Relaxed surfaces of V9Zn (Cmmm)

Miller indices refer to the conventional cell with roughly a = 3.0 Å, b = 4.2 Å, c = 21.3 Å. A slab's termination, or an adsorbate's site, needn't be the most stable one. Unless it was free, the lattice is the bulk crystal's, which may come from another functional.

A (001) slab (18 V and 2 Zn atoms), relaxed in RPBE with the first 10 atoms held:
20
Lattice="3.0569 0 0 0 4.2166 0 0 0 33.8371" pbc="T T F"
Zn 1.528 0 6.059
Zn 0 2.108 6.059
V 0 0 8.315
V 1.528 2.108 8.315
V 1.528 0 10.365
V 0 2.108 10.365
V 0 0 12.509
V 1.528 2.108 12.509
V 1.528 0 14.653
V 0 2.108 14.653
V 0 0 16.798
V 1.528 2.108 16.798
V 1.528 0 18.949
V 0 2.108 18.949
V 0 0 21.081
V 1.528 2.108 21.081
V 1.528 0 23.227
V 0 2.108 23.227
V 0 0 25.242
V 1.528 2.108 25.242

A (001) slab with H added as an adsorbate (1 H, 72 V and 8 Zn atoms), relaxed in RPBE with the first 40 atoms held:
81
Lattice="6.1137 4.2166 0 -6.1137 4.2166 0 0 0 33.8371" pbc="T T F"
Zn -3.057 2.108 6.059
Zn 0 2.108 6.059
Zn 3.057 2.108 6.059
Zn -4.585 4.217 6.059
Zn -1.528 4.217 6.059
Zn 1.528 4.217 6.059
Zn 4.585 4.217 6.059
Zn 0 6.325 6.059
V 0 0 8.315
V -1.528 2.108 8.315
V 1.528 2.108 8.315
V -3.057 4.217 8.315
V 0 4.217 8.315
V 3.057 4.217 8.315
V -1.528 6.325 8.315
V 1.528 6.325 8.315
V -3.057 2.108 10.365
V 0 2.108 10.365
V 3.057 2.108 10.365
V -4.585 4.217 10.365
V -1.528 4.217 10.365
V 1.528 4.217 10.365
V 4.585 4.217 10.365
V 0 6.325 10.365
V 0 0 12.509
V -1.528 2.108 12.509
V 1.528 2.108 12.509
V -3.057 4.217 12.509
V 0 4.217 12.509
V 3.057 4.217 12.509
V -1.528 6.325 12.509
V 1.528 6.325 12.509
V -3.057 2.108 14.653
V 0 2.108 14.653
V 3.057 2.108 14.653
V -4.585 4.217 14.653
V -1.528 4.217 14.653
V 1.528 4.217 14.653
V 4.585 4.217 14.653
V 0 6.325 14.653
V 0 0 16.801
V -1.527 2.108 16.804
V 1.53 2.108 16.801
V -3.057 4.214 16.801
V 0 4.216 16.801
V 3.057 4.218 16.801
V -1.53 6.325 16.801
V 1.527 6.325 16.804
V 3.057 2.109 18.95
V 0.003 2.107 18.954
V -4.582 4.214 18.952
V -1.531 4.214 18.952
V 1.528 4.218 18.954
V 4.586 4.218 18.954
V -0.003 6.324 18.954
V 3.057 6.323 18.958
V -1.527 2.108 21.098
V 1.53 2.107 21.077
V -6.11 4.216 21.091
V -3.057 4.218 21.089
V -0.004 4.216 21.091
V 3.057 4.218 21.091
V -1.53 6.324 21.077
V 1.527 6.325 21.098
V 0.001 2.11 23.228
V -4.581 4.212 23.234
V -1.532 4.212 23.234
V 1.524 4.218 23.242
V 4.589 4.218 23.242
V -3.057 6.322 23.224
V -0.001 6.327 23.228
V 3.057 6.315 23.25
V 0.004 0.018 25.243
V 1.498 2.112 25.239
V -0.004 4.234 25.243
V 3.057 4.156 25.242
V -1.498 6.328 25.239
V -1.563 2.102 25.299
V -3.057 4.212 25.251
V 1.563 6.318 25.299
H -3.057 2.649 26.366

A (001) slab with H added as an adsorbate (1 H, 72 V and 8 Zn atoms), relaxed in RPBE with the first 40 atoms held:
81
Lattice="6.1137 4.2166 0 -6.1137 4.2166 0 0 0 33.8371" pbc="T T F"
Zn -3.057 2.108 6.059
Zn 0 2.108 6.059
Zn 3.057 2.108 6.059
Zn -4.585 4.217 6.059
Zn -1.528 4.217 6.059
Zn 1.528 4.217 6.059
Zn 4.585 4.217 6.059
Zn 0 6.325 6.059
V 0 0 8.315
V -1.528 2.108 8.315
V 1.528 2.108 8.315
V -3.057 4.217 8.315
V 0 4.217 8.315
V 3.057 4.217 8.315
V -1.528 6.325 8.315
V 1.528 6.325 8.315
V -3.057 2.108 10.365
V 0 2.108 10.365
V 3.057 2.108 10.365
V -4.585 4.217 10.365
V -1.528 4.217 10.365
V 1.528 4.217 10.365
V 4.585 4.217 10.365
V 0 6.325 10.365
V 0 0 12.509
V -1.528 2.108 12.509
V 1.528 2.108 12.509
V -3.057 4.217 12.509
V 0 4.217 12.509
V 3.057 4.217 12.509
V -1.528 6.325 12.509
V 1.528 6.325 12.509
V -3.057 2.108 14.653
V 0 2.108 14.653
V 3.057 2.108 14.653
V -4.585 4.217 14.653
V -1.528 4.217 14.653
V 1.528 4.217 14.653
V 4.585 4.217 14.653
V 0 6.325 14.653
V -0.001 0.002 16.804
V -1.53 2.108 16.803
V 1.53 2.106 16.804
V -3.056 4.216 16.803
V 0.001 4.215 16.8
V 3.056 4.216 16.8
V -1.527 6.325 16.8
V 1.527 6.326 16.8
V 1.53 4.216 18.95
V -0.002 6.326 18.95
V -3.059 2.11 18.955
V 0.003 2.107 18.956
V -4.588 4.218 18.956
V -1.527 4.215 18.955
V 4.585 4.218 18.953
V -3.057 6.323 18.953
V -1.525 2.109 21.097
V 1.529 2.11 21.097
V -3.06 4.216 21.097
V 0.002 4.213 21.08
V 3.057 4.22 21.081
V -1.529 6.321 21.081
V 1.526 6.328 21.08
V -0.001 8.431 21.097
V -3.046 2.108 23.24
V 3.053 2.106 23.222
V -1.539 4.217 23.24
V 1.533 4.216 23.23
V 4.589 4.219 23.222
V -0.004 6.326 23.23
V -0.002 2.115 23.253
V -4.584 4.21 23.253
V 3.097 4.212 25.234
V -0.018 4.257 25.238
V -1.569 6.329 25.234
V 1.546 6.284 25.238
V 1.508 2.12 25.272
V -1.502 2.155 25.287
V -6.094 4.205 25.272
V -3.083 4.17 25.287
H 0.764 1.054 26.553

A (001) slab with OH added as an adsorbate (1 H, 1 O, 72 V and 8 Zn atoms), relaxed in RPBE with the first 40 atoms held:
82
Lattice="6.1137 4.2166 0 -6.1137 4.2166 0 0 0 33.8371" pbc="T T F"
Zn -3.057 2.108 6.059
Zn 0 2.108 6.059
Zn 3.057 2.108 6.059
Zn -4.585 4.217 6.059
Zn -1.528 4.217 6.059
Zn 1.528 4.217 6.059
Zn 4.585 4.217 6.059
Zn 0 6.325 6.059
V 0 0 8.315
V -1.528 2.108 8.315
V 1.528 2.108 8.315
V -3.057 4.217 8.315
V 0 4.217 8.315
V 3.057 4.217 8.315
V -1.528 6.325 8.315
V 1.528 6.325 8.315
V -3.057 2.108 10.365
V 0 2.108 10.365
V 3.057 2.108 10.365
V -4.585 4.217 10.365
V -1.528 4.217 10.365
V 1.528 4.217 10.365
V 4.585 4.217 10.365
V 0 6.325 10.365
V 0 0 12.509
V -1.528 2.108 12.509
V 1.528 2.108 12.509
V -3.057 4.217 12.509
V 0 4.217 12.509
V 3.057 4.217 12.509
V -1.528 6.325 12.509
V 1.528 6.325 12.509
V -3.057 2.108 14.653
V 0 2.108 14.653
V 3.057 2.108 14.653
V -4.585 4.217 14.653
V -1.528 4.217 14.653
V 1.528 4.217 14.653
V 4.585 4.217 14.653
V 0 6.325 14.653
V -0.001 0 16.801
V -1.526 2.109 16.803
V 1.53 2.108 16.805
V -3.057 4.214 16.8
V 0.001 4.217 16.801
V 3.057 4.219 16.8
V -1.53 6.324 16.805
V 1.526 6.325 16.803
V -3.057 2.109 18.954
V 0 2.108 18.952
V 3.057 2.108 18.956
V -4.585 4.217 18.952
V -1.529 4.217 18.952
V 1.53 4.216 18.953
V 4.584 4.216 18.953
V 0 6.324 18.952
V -1.527 2.108 21.091
V 1.534 2.106 21.085
V -3.057 4.213 21.096
V 0.001 4.215 21.1
V 3.057 4.224 21.092
V -1.534 6.322 21.085
V 1.527 6.325 21.091
V -0.001 8.432 21.1
V -3.057 2.11 23.242
V 0.02 2.11 23.218
V -4.582 4.218 23.239
V -1.531 4.218 23.239
V 1.531 4.219 23.243
V 4.582 4.219 23.243
V -3.057 6.319 23.243
V -0.02 6.327 23.218
V 0.007 0.014 25.229
V -0.007 4.231 25.229
V -1.48 2.119 25.297
V 1.531 2.109 25.271
V 3.057 4.147 25.253
V -3.057 4.263 25.292
V -1.531 6.326 25.271
V 1.48 6.336 25.297
O -3.057 2.407 26.576
H -3.057 2.44 27.547
